Relaxed structures: amorphous Zr53Pb47 oxide

A learned potential made each cell by melting and quenching, and DFT then relaxed it at 0 K.

A cell of the glass, with its volume free (O60Pb18Zr21), relaxed in r2SCAN+rVV10:
99
Lattice="11.9769 0 0 0 11.9769 0 0 0 11.9769" pbc="T T T"
O 9.005 10.18 0.109
O 3.77 0.054 0.166
Pb 0.099 9.102 0.39
O 10.507 0.366 0.64
Pb 4.548 2.103 0.655
Pb 7.829 4.587 0.775
Zr 10.756 6.036 1.082
Zr 7.056 9.748 1.072
Zr 3.518 10.275 1.182
Zr 1.746 4.036 1.428
O 2.81 5.926 1.414
O 0.981 2.067 1.557
O 8.777 2.653 1.628
Zr 10.942 2.151 1.69
O 11.53 4.234 1.824
O 0.18 7.261 1.842
O 7.705 11.797 1.788
O 5.238 9.693 1.934
Zr 9.691 10.875 1.884
O 2.138 8.949 1.987
O 9.245 5.794 2.27
O 11.472 10.019 2.347
O 3.443 3.052 2.53
O 8.352 9.367 2.613
O 5.807 1.5 2.716
O 2.516 11.384 2.738
Zr 7.823 1.476 3.041
Pb 5.344 6.494 2.966
Zr 1.93 7.034 2.951
O 9.894 0.603 3.071
O 1.396 5.092 3.579
Pb 1.818 1.423 3.677
Zr 1.168 10.092 3.655
O 11.239 2.573 3.776
O 7.152 3.279 4.028
Zr 5.048 2.844 4.061
O 3.618 7.484 4.051
Pb 10.984 4.764 4.154
O 4.698 4.838 4.445
Pb 4.66 11.036 4.409
Pb 8.636 8.022 4.5
O 1.11 8.217 4.47
O 6.751 6.839 4.598
O 0.054 11.504 4.652
O 3.917 1.252 4.835
O 8.333 1.128 5.024
Zr 10.49 1.083 5.015
O 2.598 10.255 5.273
Pb 2.444 4.318 5.413
O 7.52 9.349 5.837
Zr 2.84 8.275 5.924
Zr 7.703 2.95 6.02
O 5.678 2.639 6.113
O 9.899 2.886 6.123
O 0.331 1.649 6.296
Pb 5.651 6.082 6.344
O 2.746 6.197 6.447
O 5.307 11.438 6.613
O 10.202 11.714 6.62
O 0.353 4.841 6.711
O 4.676 8.578 6.679
Pb 0.501 11.409 6.902
Pb 4.225 1.263 7.057
O 7.543 4.651 7.073
Zr 6.302 9.788 7.213
Zr 11.478 3.067 7.459
O 1.453 8.216 7.455
Zr 1.2 6.331 7.931
O 7.932 2.147 7.988
Zr 9.071 0.464 8.103
O 7.583 11.064 8.378
O 10.797 1.504 8.665
O 10.119 4.131 8.84
Zr 8.133 4.107 9.003
O 0.851 3.427 9.122
O 6.428 8.924 9.119
O 11.604 6.328 9.321
O 9.431 8.724 9.284
O 2.555 5.804 9.372
Pb 3.054 3.651 9.585
O 7.948 6.112 9.559
Zr 9.803 6.96 10.004
O 9.428 11.706 9.982
Zr 8.121 9.96 10.119
Pb 4.576 10.968 10.222
Pb 5.986 7.138 10.28
Zr 11.479 4.187 10.471
Pb 11.596 0.526 10.605
O 7.424 3.358 10.667
O 6.561 10.967 11.3
O 9.793 5.153 11.393
Pb 2.231 6.899 11.361
O 3.671 9.329 11.39
O 11.046 2.574 11.504
Pb 8.092 1.039 11.596
O 7.252 8.31 11.633
O 2.774 3.483 11.742
O 0.648 5.221 11.791
O 10.441 7.657 11.767

A cell of the glass, with its volume free (O61Pb19Zr21), relaxed in r2SCAN+rVV10:
101
Lattice="11.9145 0 0 0 11.9145 0 0 0 11.9145" pbc="T T T"
O 6.217 5.157 0.04
O 11.9 1.291 0.071
O 10.528 6.596 0.12
O 6.806 8.367 0.18
O 2.513 10.528 0.222
Zr 10.754 3 0.378
O 7.895 11.681 0.37
Pb 4.853 3.327 0.666
Zr 10.065 11.489 0.738
Zr 1.618 0.312 0.882
Pb 6.105 10.425 0.88
O 9.499 9.485 1.193
O 0.002 10.9 1.275
O 9.709 1.472 1.447
O 0.215 4.055 1.376
O 3.443 1.108 1.468
Pb 6.248 6.712 1.637
O 0.651 7.173 1.682
O 9.645 4.191 1.845
O 8.523 6.882 1.834
Zr 10.759 5.976 2.009
Pb 2.262 5.907 2.355
O 1.1 1.501 2.598
O 7.053 9.707 2.777
Pb 8.582 2.633 3.002
Zr 8.78 8.535 3.232
Zr 3.125 1.459 3.394
O 2.724 7.902 3.382
Zr 0.405 3.166 3.482
O 10.537 7.456 3.45
Pb 0.533 8.859 3.542
O 0.265 5.238 3.64
Pb 4.057 9.695 3.641
O 2.525 11.502 3.914
O 5.09 1.475 4.025
O 2.467 3.346 3.975
O 10.465 2.341 4.118
O 9.264 10.048 4.506
O 7.749 7.557 4.583
Pb 7.147 11.006 4.588
O 0.582 2.671 5.557
O 0.822 7.834 5.628
O 5.719 9.376 5.642
Pb 2.987 7.11 5.684
O 3.133 9.761 5.73
Pb 11.46 5.992 5.803
O 3.001 1.346 5.887
O 0.074 11.702 5.934
Zr 5.104 1.73 5.957
Zr 2.027 11.487 5.984
Zr 10.82 1.581 6.062
Zr 2.269 3.424 6.336
O 9.219 0.369 6.385
O 1.659 5.279 6.424
Zr 6.999 7.888 6.41
O 6.991 2.127 6.496
O 4.375 3.566 6.464
O 6.082 6.147 6.496
Pb 10.081 10.131 6.573
Pb 7.822 4.344 6.72
O 10.045 3.277 6.882
O 5.452 11.888 6.997
O 7.833 10.279 7.333
Zr 4.469 9.881 7.38
O 8.734 7.522 7.472
Zr 7.513 0.433 7.588
O 3.248 8.142 7.841
Pb 4.704 5.285 7.938
O 2.716 11.1 7.91
Pb 0.864 8.495 8.113
O 5.854 8.451 8.14
O 11.333 1.439 8.203
O 2.145 3.093 8.351
O 11.592 6.537 8.578
O 8.517 1.794 8.837
O 6.466 4.294 8.768
O 9.075 4.81 8.837
Zr 10.081 3.055 8.881
Zr 9.684 6.813 9.043
Pb 3.782 1.926 9.466
Pb 7.334 9.572 9.483
O 6.918 11.891 9.523
O 4.465 10.06 9.622
O 0.472 10.717 9.716
Zr 0.01 0.673 9.948
Pb 4.21 7.784 9.918
Pb 1.545 4.592 9.968
Zr 2.552 10.573 10.127
O 2.057 8.54 10.235
O 9.792 8.523 10.175
O 11.61 3.224 10.296
Zr 7.45 4.493 10.488
O 2.074 0.724 10.571
O 8.171 6.423 10.551
O 9.981 0.222 10.703
Zr 7.91 1.169 10.797
O 3.445 3.552 10.896
O 9.055 3.147 10.986
O 6.472 2.523 11.178
Pb 0.263 8.676 11.817
Zr 8.864 7.864 11.894

A cell of the glass, with its volume free (O60Pb18Zr21), relaxed in r2SCAN+rVV10:
99
Lattice="11.8681 0 0 0 11.8681 0 0 0 11.8681" pbc="T T T"
Pb 9.023 4.617 0.118
O 9.725 7.743 0.078
Pb 0.623 5.347 0.3
O 9.882 2.667 0.536
O 5.635 6.528 0.687
O 10.813 0.066 0.884
O 3.553 4.382 0.906
Pb 7.957 11.061 1.008
Zr 5.705 4.634 1.15
O 3.618 8.584 1.371
O 6.102 9.847 1.616
Pb 3.966 10.946 1.688
O 7.532 4.021 1.752
O 10.13 5.612 1.842
Zr 11.585 10.233 1.79
Zr 10.632 1.673 2.111
Zr 9.447 7.682 2.135
Zr 5.608 8.011 2.078
O 9.431 9.774 2.108
O 11.555 8.228 2.301
O 1.682 10.567 2.308
O 7.488 7.437 2.537
Pb 2.911 5.748 2.764
O 11.588 3.373 2.866
O 0.395 0.851 3.24
O 9.105 1.342 3.238
O 5.084 4.722 3.155
Pb 4.286 2.56 3.414
Pb 7.663 2.947 3.719
Zr 10.749 5.12 3.769
O 2.508 3.714 3.949
O 4.636 7.618 3.912
O 11.492 10.22 3.984
O 0.628 6.254 4.055
O 9.977 7.071 4.141
Zr 1.524 11.07 4.308
Zr 0.89 2.494 4.368
Zr 11.805 8.146 4.407
O 3.597 10.587 4.439
O 9.236 4.145 4.665
Pb 6.275 6.076 4.846
O 1.819 8.784 4.885
O 2.411 1.038 5.004
Pb 9.455 11.011 4.964
O 11.857 4.149 5.405
O 5.002 2.134 5.518
O 6.284 11.552 5.543
Zr 3.731 8.65 5.599
O 8.144 9.283 5.609
Zr 4.289 0.107 5.835
O 11.758 1.583 5.91
Pb 1.939 5.341 5.982
O 5.672 7.936 6.293
O 11.093 8.685 6.334
O 4.895 4.954 6.38
O 1.036 11.077 6.372
Pb 7.373 1.33 6.7
Pb 10.368 3.139 6.736
Pb 9.196 7.565 6.847
Zr 6.57 9.777 6.753
O 4.435 10.129 6.816
O 2.235 3.221 7.226
Zr 1.437 1.121 7.315
Zr 4.343 3.158 7.27
O 3.061 7.423 7.297
O 9.844 11.052 7.372
O 3.536 0.986 7.497
Zr 11.678 10.203 7.782
O 0.816 5.58 8.032
O 6.028 2.319 8.148
Pb 5.089 6.511 8.14
O 6.906 11.475 8.091
O 7.621 9.021 8.335
O 0.034 2.283 8.433
O 1.049 11.645 8.811
O 4.318 4.367 8.923
O 0.608 8.642 8.857
Zr 1.858 7.088 9.025
Zr 8.634 10.737 9.124
Zr 1.018 3.88 9.157
O 9.781 7.689 9.204
O 10.612 10.359 9.711
O 8.393 0.794 9.902
Pb 6.105 1.045 9.944
O 3.329 7.901 10.143
O 2.382 2.515 10.188
O 2.233 5.265 10.287
Pb 7.813 7.734 10.402
Zr 11.026 8.499 10.545
Pb 10.447 1.456 10.551
O 11.49 4.211 10.555
Zr 3.692 3.873 10.773
Pb 1.494 0.216 10.95
O 8.067 9.913 10.916
O 0.816 7.304 11.02
O 3.172 10.656 11.334
O 5.609 3.437 11.374
Zr 2.452 8.817 11.648
O 0.505 9.741 11.806
